Relaxed point defects in AgZn2InS4 (I-4)

Each is one defect in a periodic cell, named by the atoms that it adds and removes. Nearby atoms may have rearranged, and its site needn't be the most stable one. Unless it was free, the lattice is the bulk crystal's, which may come from another functional.

S in place of one Zn atom (Ag6In6S25Zn11, charge +1, atomic moments summing to 0.7 μB), loosely relaxed in r2SCAN:
48
Lattice="2.8042 -8.4127 -5.5612 2.8042 8.4127 -5.5612 8.4127 -2.8042 5.5612" pbc="T T T"
Zn 5.59 -2.837 -8.349
In 8.478 -0.123 -8.216
S 5.982 2.289 -8.011
S 4.289 -4.217 -6.966
S 4.33 1.196 -7.041
S 6.845 -1.438 -6.931
Ag 2.872 2.76 -5.654
Zn 5.609 -5.495 -5.592
Ag 8.404 -2.889 -5.532
Zn 5.65 -0.064 -5.502
S 12.598 -4.38 -4.183
S 4.204 -1.221 -4.154
S 9.81 -1.244 -4.219
S 6.977 1.292 -4.17
S 4.215 4.343 -4.18
S 4.144 -7.037 -4.088
S 6.926 -4.354 -4.099
In 11.08 -2.899 -2.933
Zn 8.39 -5.633 -2.781
In 5.661 -2.66 -2.761
Zn 2.783 0.036 -2.771
Zn 8.458 0.06 -2.81
In 5.578 2.811 -2.772
Zn 8.407 5.6 -2.786
S 9.632 -9.739 -1.433
S 7.106 -7.003 -1.383
S 9.634 -4.185 -1.406
S 1.525 -1.395 -1.419
S 7.227 -1.325 -1.408
S 9.727 1.439 -1.43
S 4.014 1.454 -1.36
S 7.16 4.159 -1.413
S 4.19 -3.904 -1.287
Ag 11.106 5.581 -0.117
Zn 8.416 -8.348 0.008
Ag 11.174 -5.573 0.038
Ag 5.546 -5.537 -0.037
Zn 8.405 -2.767 -0.015
Ag 5.617 0.023 -0.007
Zn 8.429 2.763 -0.038
Zn 2.767 -2.707 0.054
S 9.788 -7.121 1.36
S 7.022 -4.029 1.375
S 4.205 -1.51 1.422
S 9.822 -1.513 1.365
S 7.029 1.566 1.392
In 8.431 -5.595 2.712
In 8.396 -0.001 2.735

S in place of one In atom (Ag6In5S25Zn12, charge +1), loosely relaxed in r2SCAN:
48
Lattice="2.8042 -8.4127 -5.5612 2.8042 8.4127 -5.5612 8.4127 -2.8042 5.5612" pbc="T T T"
Zn 5.552 -2.735 -8.386
S 4.356 -4.236 -6.987
S 6.857 -1.339 -6.951
S 4.341 1.407 -6.982
Ag 8.435 -2.894 -5.681
Zn 5.657 -5.517 -5.573
Zn 5.555 0.017 -5.588
Zn 5.558 5.635 -5.578
Ag 2.827 -2.833 -5.544
Zn 11.19 0.008 -5.547
Ag 2.861 2.844 -5.477
Ag 8.341 2.767 -5.494
S 4.273 -6.844 -4.223
S 12.512 -4.302 -4.206
S 4.274 -1.27 -4.162
S 9.788 -1.306 -4.21
S 4.121 4.524 -4.216
S 7.033 -4.334 -4.136
S 6.995 1.267 -3.981
Zn 2.857 0.029 -2.864
In 5.592 -8.385 -2.791
Zn 2.832 -5.605 -2.81
In 11.181 -2.789 -2.769
S 5.73 2.683 -2.822
Zn 8.412 -5.598 -2.718
In 5.619 -2.821 -2.749
Zn 8.513 -0.08 -2.685
S 6.986 3.885 -1.558
S 4.256 1.526 -1.476
S 9.586 -9.834 -1.396
S 7.106 -7.015 -1.362
S 4.049 -4.177 -1.389
S 9.682 -4.182 -1.36
S 7.153 -1.437 -1.367
S 1.596 -1.333 -1.44
S 9.705 1.434 -1.389
Ag 11.211 -11.205 0.002
Zn 8.414 -2.821 0.027
Ag 5.589 0.028 0.003
Zn 8.406 2.677 0.065
S 9.78 -7.16 1.411
S 7.023 -4.095 1.412
S 4.159 -1.519 1.385
S 9.792 -1.529 1.402
S 7.004 1.509 1.473
Zn 5.595 -2.778 2.672
In 8.459 -5.581 2.808
In 8.397 -0.049 2.828

S in place of one In atom (Ag6In5S25Zn12, charge +2, atomic moments summing to 0.7 μB), loosely relaxed in r2SCAN:
48
Lattice="2.8042 -8.4127 -5.5612 2.8042 8.4127 -5.5612 8.4127 -2.8042 5.5612" pbc="T T T"
Zn 5.533 -2.705 -8.36
S 4.383 -4.241 -6.977
S 6.871 -1.343 -6.953
S 4.336 1.39 -7.018
Ag 8.437 -2.92 -5.701
Zn 5.504 -0.027 -5.624
Ag 2.864 2.862 -5.581
Zn 5.667 -5.494 -5.533
Ag 2.838 -2.84 -5.536
Zn 11.158 0.014 -5.544
Ag 8.301 2.759 -5.487
S 4.023 4.547 -4.322
S 4.273 -6.852 -4.245
S 12.51 -4.304 -4.216
S 4.286 -1.282 -4.15
S 9.752 -1.301 -4.211
S 7.06 -4.339 -4.113
S 6.928 1.334 -3.907
Zn 2.882 0.031 -2.873
In 5.586 -8.366 -2.793
Zn 2.83 -5.605 -2.845
In 11.146 -2.805 -2.788
Zn 8.415 -5.614 -2.682
In 5.633 -2.835 -2.738
Zn 8.506 -0.093 -2.655
S 5.768 2.661 -2.733
S 1.596 -1.31 -1.45
S 4.337 1.541 -1.492
S 6.995 3.832 -1.521
S 9.587 -9.815 -1.38
S 4.038 -4.193 -1.402
S 9.735 1.449 -1.39
S 7.071 -7.01 -1.342
S 9.692 -4.191 -1.344
S 7.152 -1.44 -1.344
Zn 2.76 -2.765 -0.065
Ag 11.203 -11.205 -0.012
Zn 8.442 -2.814 0.037
Ag 5.577 0.009 0.026
Zn 8.416 2.628 0.119
S 9.769 -7.164 1.397
S 7.019 -4.095 1.391
S 4.13 -1.535 1.389
S 9.824 -1.51 1.407
S 6.996 1.48 1.504
Zn 5.68 -2.693 2.618
In 8.486 -5.552 2.767
In 8.412 -0.053 2.852

Ag in place of one S atom (Ag7In6S23Zn12, charge +1), loosely relaxed in r2SCAN:
48
Lattice="2.8042 -8.4127 -5.5612 2.8042 8.4127 -5.5612 8.4127 -2.8042 5.5612" pbc="T T T"
Zn 5.672 -2.796 -8.307
Zn 5.346 3.01 -8.041
S 6.913 -1.347 -6.988
S 4.353 -4.24 -6.938
S 4.336 1.323 -6.915
Zn 5.866 -5.47 -5.745
Ag 8.409 -2.791 -5.576
Zn 11.159 -0.012 -5.575
Ag 2.818 -2.766 -5.536
Zn 5.676 -0.044 -5.545
Ag 2.816 2.823 -5.534
Zn 5.655 5.627 -5.486
Ag 3.839 -6.677 -4.483
S 4.259 -1.259 -4.152
S 7.035 1.244 -4.163
S 7.007 -4.366 -4.127
S 12.591 -4.388 -4.094
S 9.845 -1.273 -4.149
S 4.255 4.337 -4.141
In 5.459 -8.241 -2.961
Zn 8.443 -5.655 -2.75
In 5.605 -2.802 -2.774
In 11.187 -2.818 -2.77
Zn 2.829 0.015 -2.801
Zn 8.426 -0.012 -2.763
In 5.684 2.805 -2.811
Zn 8.396 5.634 -2.747
S 7.141 -7.073 -1.458
S 9.717 -9.76 -1.365
S 9.668 -4.197 -1.383
S 1.62 -1.468 -1.433
S 7.165 -1.445 -1.406
S 4.147 1.393 -1.427
S 9.7 1.426 -1.404
S 7.177 4.178 -1.378
S 4.095 -4.187 -1.344
Ag 11.005 5.276 -0.262
Ag 5.688 -5.647 0.003
Zn 8.413 -2.809 0.005
Ag 5.639 -0.056 0.048
Zn 8.426 2.783 0.003
S 9.804 -7.175 1.389
S 7.026 -4.037 1.421
S 9.811 -1.556 1.403
S 7.057 1.532 1.401
S 4.174 -1.51 1.459
In 8.441 -0.004 2.747
In 8.399 -5.592 2.759

Ag in place of one S atom (Ag7In6S23Zn12, charge +3), loosely relaxed in r2SCAN:
48
Lattice="2.8042 -8.4127 -5.5612 2.8042 8.4127 -5.5612 8.4127 -2.8042 5.5612" pbc="T T T"
Zn 5.542 -2.871 -8.452
Zn 5.14 3.156 -7.98
In 8.775 -0.622 -7.868
S 4.368 1.28 -7.052
S 4.24 -4.176 -7.013
S 6.733 -1.463 -6.957
Zn 5.893 -5.26 -5.997
Ag 2.868 2.768 -5.688
Ag 8.396 -2.845 -5.644
Zn 5.595 0.019 -5.541
Zn 5.527 5.669 -5.455
Zn 11.294 -0.1 -5.383
Ag 8.419 2.844 -5.354
S 12.589 -4.352 -4.197
S 9.785 -1.319 -4.17
S 4.16 -1.192 -4.208
S 7.006 1.212 -4.188
S 4.213 4.3 -4.185
S 6.863 -4.394 -4.129
Zn 8.497 -5.66 -2.827
In 11.162 -2.878 -2.823
In 5.55 -2.613 -2.816
Zn 8.431 0.004 -2.773
Zn 2.755 0.076 -2.832
In 5.657 2.78 -2.847
Ag 5.394 -5.901 -2.584
S 9.639 -9.738 -1.415
S 7.201 -7.133 -1.369
S 9.607 -4.196 -1.432
S 4.033 -4.107 -1.401
S 1.611 -1.408 -1.419
S 7.139 -1.392 -1.415
S 4.085 1.43 -1.448
S 9.697 1.427 -1.433
S 7.164 4.158 -1.427
Ag 10.968 5.349 -0.357
Ag 11.189 -5.525 -0.024
Zn 8.431 -2.75 -0.046
Ag 5.603 0.032 -0.016
Zn 8.432 2.77 -0.032
S 9.802 -1.493 1.339
S 7.033 1.538 1.349
S 9.787 -7.068 1.386
S 7.092 -4.012 1.373
S 4.27 -1.588 1.37
In 8.391 -0.019 2.71
In 8.388 -5.542 2.792
Zn 5.674 -2.871 2.778

Ag in place of one S atom (Ag7In6S23Zn12, charge -1), loosely relaxed in r2SCAN:
48
Lattice="2.8042 -8.4127 -5.5612 2.8042 8.4127 -5.5612 8.4127 -2.8042 5.5612" pbc="T T T"
Zn 5.564 -2.726 -8.273
Zn 5.217 3.116 -7.898
S 6.859 -1.32 -6.964
S 4.416 -4.293 -6.944
S 4.269 1.296 -6.897
Zn 6.178 -5.387 -5.905
Ag 8.562 -2.627 -5.722
Ag 2.849 -2.875 -5.483
Zn 5.615 -0.049 -5.493
Ag 2.812 2.848 -5.505
Zn 5.565 5.774 -5.338
Ag 3.198 -8.138 -5.105
S 7.435 -4.396 -4.324
S 12.64 -4.275 -4.181
S 7.074 1.222 -4.189
Ag 4.273 -5.807 -4.116
S 4.232 -1.275 -4.13
S 9.871 -1.229 -4.11
S 4.171 4.388 -4.049
In 5.261 -8.218 -3.108
In 5.232 -3.421 -3.107
In 5.728 2.823 -2.899
Zn 8.495 -5.756 -2.797
In 11.154 -2.856 -2.778
Zn 2.806 -0.06 -2.804
Zn 8.287 -0.146 -2.716
In 11.117 2.918 -2.679
S 7.032 -1.727 -1.596
S 7.091 -7.097 -1.526
S 4.241 1.334 -1.524
S 9.704 -4.295 -1.381
S 9.635 1.382 -1.391
S 7.237 4.156 -1.435
S 1.496 -1.332 -1.303
S 9.808 -9.79 -1.208
S 3.872 -4.2 -0.965
Zn 8.37 -2.831 -0.092
Ag 5.769 -0.199 -0.07
Zn 8.351 -8.361 -0.02
Ag 5.759 -5.619 -0.026
Zn 8.456 2.784 0.033
S 7.012 -3.986 1.446
S 9.8 -1.613 1.372
S 7.142 1.42 1.397
S 9.662 -7.063 1.5
S 4.209 -1.422 1.531
In 8.481 -0.099 2.8
Zn 5.647 -2.69 2.872

Ag in place of one S atom (Ag7In6S23Zn12, charge -3), loosely relaxed in r2SCAN:
48
Lattice="2.8042 -8.4127 -5.5612 2.8042 8.4127 -5.5612 8.4127 -2.8042 5.5612" pbc="T T T"
Zn 5.396 -2.57 -8.383
In 8.04 0.395 -8.208
Zn 5.513 2.898 -7.551
S 4.302 -4.109 -7.098
S 6.814 -1.463 -6.92
S 4.199 1.197 -6.748
Zn 5.68 -5.807 -5.997
Ag 3.776 -7.611 -5.793
S 6.633 3.976 -5.844
Ag 8.467 -2.852 -5.598
Ag 2.778 -2.971 -5.424
Zn 5.622 -0.195 -5.439
Zn 11.368 -0.05 -5.443
Zn 5.488 5.898 -5.283
S 7.159 -4.61 -4.407
S 12.601 -4.12 -4.362
S 7.172 1.044 -4.228
S 4.203 -1.376 -4.115
S 9.862 -1.306 -4.135
S 3.954 4.566 -4.132
Ag 4.313 -5.839 -3.88
In 5.808 3.003 -3.374
Zn 8.463 -5.71 -2.876
Zn 2.907 0.036 -2.865
In 5.295 -3.43 -2.817
In 11.186 -2.878 -2.785
Zn 8.328 -0.205 -2.697
In 11.225 2.827 -2.697
S 4.347 1.544 -1.839
S 7.155 4.202 -1.598
S 7.028 -1.683 -1.486
S 7.396 -7.125 -1.355
S 9.692 -4.294 -1.401
S 1.596 -1.357 -1.41
S 9.604 1.417 -1.435
S 9.801 -9.822 -1.33
Ag 5.527 -0.045 -0.195
Zn 8.384 -2.855 -0.059
Zn 8.389 2.891 -0.074
Ag 5.978 -5.742 0.04
Ag 11.149 0.076 0.05
S 7.088 1.48 1.266
S 9.76 -1.584 1.369
S 7.079 -4.005 1.507
S 4.1 -1.241 1.568
S 9.861 -7.273 1.712
Zn 5.568 -2.611 2.796
In 8.425 0.008 2.75

Ag in place of one S atom (Ag7In6S23Zn12, charge +2, atomic moments summing to 0.6 μB), loosely relaxed in r2SCAN:
48
Lattice="2.8042 -8.4127 -5.5612 2.8042 8.4127 -5.5612 8.4127 -2.8042 5.5612" pbc="T T T"
In 8.385 -0.187 -8.368
Zn 5.585 -2.841 -8.344
Zn 5.224 3.063 -8.078
S 4.287 -4.22 -6.953
S 4.358 1.316 -6.969
S 6.837 -1.465 -6.924
Zn 5.88 -5.362 -5.86
Ag 8.436 -2.845 -5.563
Zn 5.675 0.001 -5.552
Ag 2.798 -2.754 -5.529
Zn 11.198 -0.069 -5.508
Zn 5.55 5.618 -5.488
S 4.216 -1.196 -4.196
S 7.047 1.267 -4.192
S 4.208 4.309 -4.153
S 6.927 -4.369 -4.077
S 12.599 -4.357 -4.128
S 9.811 -1.296 -4.143
Ag 5.121 -5.939 -3.023
In 11.18 -2.834 -2.781
In 5.591 -2.612 -2.771
Zn 8.443 0.036 -2.779
Zn 2.796 0.053 -2.812
In 5.665 2.79 -2.832
Zn 8.411 5.584 -2.753
Zn 8.51 -5.67 -2.743
S 9.667 -9.779 -1.387
S 7.202 -7.12 -1.438
S 9.653 -4.184 -1.385
S 4.066 -4.128 -1.417
S 1.606 -1.433 -1.431
S 7.187 -1.381 -1.396
S 4.118 1.41 -1.42
S 9.702 1.441 -1.401
S 7.154 4.155 -1.398
Ag 11.02 5.342 -0.259
Ag 5.687 -5.649 -0.066
Zn 8.406 -2.796 0.001
Ag 5.629 -0.011 0.037
Ag 11.226 -0.033 -0.034
Zn 8.432 2.796 -0.003
S 9.75 -7.112 1.373
S 7.003 -4.042 1.375
S 4.225 -1.601 1.37
S 9.788 -1.535 1.389
S 7.058 1.542 1.388
In 8.369 -5.549 2.766
In 8.398 -0.025 2.756

Ag in place of one S atom (Ag7In6S23Zn12, charge -2, atomic moments summing to 0.6 μB), loosely relaxed in r2SCAN:
48
Lattice="2.8042 -8.4127 -5.5612 2.8042 8.4127 -5.5612 8.4127 -2.8042 5.5612" pbc="T T T"
Ag 5.856 0.282 -10.587
Zn 5.602 -2.726 -8.226
Zn 5.263 2.913 -8.064
S 6.885 -1.188 -7.08
S 4.512 -4.349 -6.893
S 4.167 1.299 -6.811
Ag 8.544 -2.484 -5.839
Zn 6.281 -5.483 -5.703
Ag 2.889 -2.978 -5.451
Zn 5.601 -0.061 -5.514
Ag 2.76 2.903 -5.461
Zn 5.567 5.736 -5.383
S 7.622 -4.308 -4.329
Ag 4.227 -5.825 -4.244
S 7.072 1.212 -4.207
S 12.59 -4.332 -4.129
S 4.262 -1.306 -4.107
S 9.878 -1.218 -4.11
S 4.18 4.397 -4.033
In 5.383 -8.066 -3.276
In 5.268 -3.535 -3.154
In 5.721 2.803 -2.895
Zn 8.519 -5.712 -2.759
Zn 2.823 -0.096 -2.79
In 11.147 -2.856 -2.747
Zn 8.287 -0.139 -2.717
In 11.083 2.95 -2.648
S 7.063 -1.722 -1.597
S 7.098 -7.057 -1.529
S 4.266 1.313 -1.526
S 9.592 1.412 -1.371
S 7.222 4.173 -1.449
S 9.746 -4.308 -1.317
S 1.465 -1.296 -1.262
S 9.761 -9.78 -1.219
S 3.802 -4.249 -1.053
Ag 5.725 -5.575 -0.072
Zn 8.381 -2.828 -0.087
Ag 5.785 -0.221 -0.069
Zn 8.337 -8.315 -0.013
Zn 8.38 2.786 0.058
S 6.991 -3.966 1.43
S 9.8 -1.628 1.406
S 7.13 1.39 1.446
S 9.586 -7.025 1.519
S 4.199 -1.458 1.493
Zn 5.627 -2.676 2.857
In 8.514 -0.104 2.851

Ag in place of one Zn atom (Ag7In6S24Zn11, charge -1), relaxed in r2SCAN:
48
Lattice="2.8042 -8.4127 -5.5612 2.8042 8.4127 -5.5612 8.4127 -2.8042 5.5612" pbc="T T T"
Zn 5.607 -2.795 -8.35
Ag 5.596 2.783 -8.321
S 4.365 -4.239 -6.98
S 6.865 -1.372 -6.98
S 4.227 1.27 -6.843
Zn 5.639 -5.633 -5.586
Ag 2.831 -2.772 -5.589
Ag 8.41 -2.793 -5.561
Zn 5.578 -0.045 -5.552
Ag 8.467 2.789 -5.498
S 4.302 -6.961 -4.299
S 6.982 -4.344 -4.164
S 9.848 -1.267 -4.161
S 6.994 1.228 -4.171
S 4.248 4.372 -4.165
S 12.573 -4.353 -4.148
S 4.244 -1.296 -4.116
In 5.578 -8.402 -2.832
Zn 8.38 -5.619 -2.791
Zn 2.806 -0.022 -2.77
Zn 8.446 0.009 -2.789
In 5.629 2.804 -2.828
Zn 8.405 5.619 -2.774
In 5.627 -2.812 -2.722
In 11.194 -2.818 -2.747
S 9.639 -9.774 -1.389
S 7.11 -7.041 -1.44
S 9.621 -4.197 -1.411
S 1.548 -1.451 -1.412
S 7.194 -1.394 -1.403
S 4.103 1.43 -1.445
S 9.672 1.451 -1.406
S 7.146 4.174 -1.413
S 4.174 -4.118 -1.287
Zn 8.371 -8.37 -0.012
Zn 2.848 -2.781 -0.002
Zn 8.414 -2.795 0.002
Ag 5.61 -0.005 0.005
Ag 11.184 0.032 0.043
Zn 8.409 2.806 -0.001
Ag 11.177 5.57 -0.032
S 9.707 -7.058 1.29
S 7.041 -4.021 1.429
S 9.778 -1.551 1.438
S 4.2 -1.537 1.425
S 7.04 1.543 1.411
In 8.419 -5.61 2.747
In 8.397 -0.007 2.807

Ag in place of one In atom (Ag7In5S24Zn12, charge -2), loosely relaxed in r2SCAN:
48
Lattice="2.8042 -8.4127 -5.5612 2.8042 8.4127 -5.5612 8.4127 -2.8042 5.5612" pbc="T T T"
Ag 5.612 -0.003 -11.11
Zn 5.665 -2.84 -8.393
In 8.409 -0.027 -8.342
Zn 5.597 2.803 -8.303
S 4.35 -4.221 -6.963
S 6.862 -1.389 -6.973
S 4.343 1.357 -6.953
Zn 5.614 -5.663 -5.587
Ag 2.805 -2.805 -5.556
Ag 8.438 -2.826 -5.582
Zn 5.668 0.006 -5.531
Ag 2.825 2.84 -5.539
Ag 8.38 2.781 -5.543
Zn 5.526 5.606 -5.518
S 6.965 -4.346 -4.154
S 4.215 -1.255 -4.162
S 9.864 -1.263 -4.153
S 7.017 1.217 -4.193
S 4.206 4.369 -4.181
S 4.214 -6.865 -4.12
S 12.603 -4.349 -4.133
Zn 8.419 -5.61 -2.815
In 5.581 -2.797 -2.784
In 11.232 -2.805 -2.791
Zn 8.367 0.024 -2.839
In 11.171 2.79 -2.773
Zn 2.815 0.032 -2.728
Ag 5.621 2.789 -2.737
Zn 8.397 5.581 -2.746
S 9.7 -9.756 -1.415
S 7.166 -7.037 -1.429
S 4.042 -4.154 -1.391
S 9.671 -4.179 -1.419
S 1.508 -1.44 -1.436
S 7.154 -1.444 -1.415
S 4.001 1.388 -1.365
S 9.647 1.409 -1.411
S 7.212 4.229 -1.379
Zn 8.417 -8.413 -0.006
Zn 8.415 -2.801 -0.005
Ag 5.586 0.025 -0.02
Zn 8.412 2.87 -0.044
S 9.785 -7.154 1.417
S 7.041 -4.064 1.383
S 4.191 -1.549 1.405
S 9.789 -1.548 1.395
S 7.058 1.554 1.384
In 8.438 0.025 2.763

Ag in place of one In atom (Ag7In5S24Zn12, charge -1, atomic moments summing to 0.8 μB), loosely relaxed in r2SCAN:
48
Lattice="2.8042 -8.4127 -5.5612 2.8042 8.4127 -5.5612 8.4127 -2.8042 5.5612" pbc="T T T"
Zn 5.627 -2.816 -8.383
In 8.397 -0.011 -8.337
Zn 5.603 2.802 -8.313
S 4.35 -4.223 -6.969
S 6.866 -1.392 -6.965
S 4.357 1.366 -6.94
Zn 5.62 -5.654 -5.602
Ag 2.801 -2.811 -5.554
Ag 8.452 -2.838 -5.586
Ag 14.017 -2.796 -5.555
Zn 5.669 0.008 -5.517
Ag 8.369 2.764 -5.532
Ag 2.815 2.855 -5.538
Zn 5.562 5.598 -5.5
S 6.974 -4.355 -4.166
S 12.589 -4.344 -4.156
S 4.227 -1.268 -4.166
S 9.871 -1.287 -4.166
S 4.224 -6.859 -4.143
S 7.024 1.213 -4.135
S 4.207 4.361 -4.143
Zn 8.41 -5.603 -2.796
In 5.59 -2.811 -2.785
In 11.24 -2.809 -2.768
Zn 2.792 -0.021 -2.757
Zn 8.413 -0.01 -2.817
In 11.184 2.799 -2.779
Zn 8.42 5.62 -2.76
Ag 5.603 2.788 -2.737
S 9.699 -9.749 -1.415
S 7.149 -7.032 -1.409
S 4.048 -4.167 -1.381
S 9.669 -4.179 -1.406
S 1.516 -1.455 -1.402
S 7.15 -1.437 -1.411
S 3.999 1.383 -1.426
S 9.662 1.42 -1.398
S 7.197 4.231 -1.437
Zn 8.395 2.866 -0.051
Zn 8.417 -8.409 -0.005
Zn 8.412 -2.801 -0.003
Ag 5.571 0.041 -0.046
S 9.783 -7.157 1.42
S 7.031 -4.063 1.387
S 4.197 -1.516 1.394
S 9.795 -1.549 1.396
S 7.036 1.564 1.376
In 8.43 0.03 2.753

Zn in place of one S atom (Ag6In6S23Zn13, charge +2), relaxed in r2SCAN:
48
Lattice="2.8042 -8.4127 -5.5612 2.8042 8.4127 -5.5612 8.4127 -2.8042 5.5612" pbc="T T T"
Zn 5.625 -2.807 -8.366
In 8.493 -0.127 -8.242
Zn 5.247 3.089 -7.99
S 4.304 -4.199 -6.979
S 4.356 1.296 -6.967
S 6.864 -1.41 -6.942
Zn 5.9 -5.348 -5.883
Ag 2.848 2.812 -5.586
Ag 8.37 -2.87 -5.513
Ag 2.8 -2.736 -5.55
Zn 5.656 -0.015 -5.519
Zn 11.188 0.005 -5.506
Zn 5.634 5.625 -5.5
Zn 3.996 -7.029 -4.291
S 9.817 -1.279 -4.168
S 4.234 -1.246 -4.161
S 7.036 1.247 -4.168
S 4.247 4.344 -4.155
S 6.923 -4.422 -4.102
S 12.612 -4.339 -4.144
Zn 8.451 -5.662 -2.785
In 5.577 -2.777 -2.777
In 11.158 -2.829 -2.794
Zn 2.807 0.025 -2.814
Zn 8.424 -0.009 -2.763
In 5.686 2.809 -2.828
Zn 8.449 5.603 -2.745
S 9.69 -9.716 -1.381
S 7.156 -7.046 -1.403
S 4.078 -4.187 -1.353
S 9.643 -4.2 -1.407
S 1.601 -1.43 -1.406
S 7.157 -1.444 -1.418
S 4.123 1.411 -1.44
S 9.697 1.432 -1.408
S 7.164 4.2 -1.391
Ag 11.036 5.421 -0.245
Ag 5.66 -5.618 0.025
Zn 8.419 -2.794 -0.011
Ag 5.659 -0.005 -0.002
Zn 8.433 2.808 -0.02
S 9.804 -7.122 1.401
S 7.039 -4.032 1.4
S 4.245 -1.541 1.412
S 9.818 -1.536 1.374
S 7.059 1.556 1.374
In 8.43 0.001 2.71
In 8.382 -5.566 2.771

Zn in place of one S atom (Ag6In6S23Zn13, charge +4), loosely relaxed in r2SCAN:
48
Lattice="2.8042 -8.4127 -5.5612 2.8042 8.4127 -5.5612 8.4127 -2.8042 5.5612" pbc="T T T"
Zn 5.678 -2.708 -8.499
In 8.738 -0.551 -7.806
Zn 5.233 3.068 -7.772
S 4.282 -4.301 -7.006
S 4.384 1.181 -6.98
S 6.749 -1.482 -6.871
Zn 5.981 -5.343 -5.885
Ag 2.971 2.797 -5.689
Ag 8.372 -2.899 -5.555
Ag 2.82 -2.507 -5.527
Zn 5.639 5.624 -5.452
Zn 5.62 -0.015 -5.426
Zn 11.023 0.088 -5.352
Ag 8.452 2.831 -5.44
S 12.589 -4.356 -4.191
S 7.049 1.233 -4.155
S 6.928 -4.454 -4.079
S 4.273 -1.275 -4.053
S 9.775 -1.345 -4.133
S 4.243 4.321 -4.138
Zn 8.346 5.362 -2.949
Zn 8.407 -5.76 -2.817
In 11.163 -2.891 -2.796
Zn 2.819 0.016 -2.775
Zn 8.404 -0.028 -2.751
In 5.674 2.762 -2.813
In 5.615 -2.832 -2.716
In 11.186 2.978 -2.6
S 9.615 -4.286 -1.466
S 7.171 -1.457 -1.39
S 4.13 1.393 -1.425
S 9.729 1.398 -1.41
S 7.176 4.174 -1.396
S 9.786 -9.533 -1.32
S 7.094 -7.046 -1.341
S 4.096 -4.179 -1.275
S 1.639 -1.366 -1.306
Ag 10.973 5.438 -0.283
Zn 10.997 -7.948 -0.198
Zn 8.482 -2.816 -0.089
Ag 5.666 -0.019 -0.036
Zn 8.449 2.766 -0.047
S 9.933 -1.608 1.268
S 7.045 1.545 1.323
S 7.149 -4.047 1.383
S 4.289 -1.533 1.438
S 9.798 -7.158 1.559
In 8.465 -0.08 2.414

Zn in place of one S atom (Ag6In6S23Zn13, charge -2), loosely relaxed in r2SCAN:
48
Lattice="2.8042 -8.4127 -5.5612 2.8042 8.4127 -5.5612 8.4127 -2.8042 5.5612" pbc="T T T"
Zn 5.715 -2.683 -8.331
Zn 5.558 2.467 -8.173
S 4.485 -4.169 -7.053
S 6.94 -1.283 -7.005
S 4.179 1.322 -6.681
Zn 5.638 -5.933 -5.683
Ag 2.813 -3.014 -5.534
Ag 8.297 -2.794 -5.549
Zn 5.635 -0.125 -5.55
Zn 3.632 -6.6 -4.686
S 6.965 -4.461 -4.179
S 12.605 -4.286 -4.159
S 4.246 -1.368 -4.152
S 7.045 1.229 -4.214
S 4.27 4.398 -4.191
S 9.856 -1.296 -4.145
In 5.394 -7.72 -2.965
In 5.698 2.845 -2.894
In 5.604 -2.93 -2.779
Zn 2.868 -0.008 -2.821
Zn 8.415 -0.019 -2.797
Zn 8.436 -5.601 -2.73
In 11.241 -2.778 -2.724
S 4.259 1.382 -1.561
S 9.581 -9.688 -1.49
S 1.569 -1.419 -1.458
S 4.01 -4.221 -1.39
S 7.154 -1.468 -1.444
S 9.609 1.49 -1.422
S 7.14 4.24 -1.428
S 7.286 -6.951 -1.279
S 9.727 -4.194 -1.346
Ag 10.972 5.432 -0.367
Ag 5.65 -5.549 -0.009
Zn 8.422 -2.792 -0.006
Zn 2.878 -2.742 -0.003
Zn 8.381 2.873 0
Zn 8.455 -8.357 0.087
Ag 5.629 -0.067 0.063
Ag 11.091 0.159 0.099
S 6.982 -3.943 1.414
S 9.776 -1.544 1.443
S 4.058 -1.425 1.418
S 7.057 1.569 1.396
S 9.774 -7.17 1.584
In 8.354 -5.546 2.712
Zn 5.459 -2.656 2.7
In 8.464 0.07 2.828

Zn in place of one S atom (Ag6In6S23Zn13, charge -4), loosely relaxed in r2SCAN:
48
Lattice="2.8042 -8.4127 -5.5612 2.8042 8.4127 -5.5612 8.4127 -2.8042 5.5612" pbc="T T T"
Zn 5.385 -2.552 -8.362
Zn 5.688 2.893 -7.852
S 4.244 -4.1 -7.108
S 6.829 -1.476 -6.925
S 4.232 1.276 -6.869
Zn 5.583 -5.838 -6.091
S 6.508 3.808 -5.817
Ag 8.263 -3.027 -5.522
Zn 5.603 -0.147 -5.532
Zn 11.288 -0.058 -5.48
Zn 5.54 5.815 -5.312
S 12.591 -4.118 -4.359
S 6.851 -4.737 -4.29
S 4.17 -1.355 -4.247
S 9.818 -1.397 -4.209
S 7.179 0.981 -4.224
S 3.936 4.604 -4.112
Zn 4.42 -5.993 -3.972
In 5.775 2.946 -3.425
In 5.341 -8.205 -2.892
Zn 2.929 -0.004 -2.912
Zn 8.367 -5.7 -2.841
In 11.188 -2.858 -2.78
Zn 8.451 -0.166 -2.72
In 11.19 2.872 -2.708
In 5.163 -3.322 -2.565
S 4.324 1.531 -1.848
S 7.09 4.172 -1.576
S 7.32 -7.163 -1.388
S 9.659 -4.278 -1.435
S 7.188 -1.533 -1.441
S 1.643 -1.386 -1.433
S 9.623 1.459 -1.407
S 9.789 -9.846 -1.327
Ag 5.58 -0.005 -0.232
Ag 0.989 0.732 -0.198
Zn 8.439 -2.798 -0.053
Zn 8.369 2.896 -0.063
Ag 5.931 -5.766 0.038
Ag 11.201 0.078 0.027
Ag 11.093 -5.792 0.133
S 7.039 1.535 1.3
S 9.786 -1.544 1.396
S 7.085 -3.997 1.453
S 4.272 -1.399 1.457
S 9.683 -7.207 1.648
In 8.371 0.011 2.741
Zn 5.6 -2.716 2.803
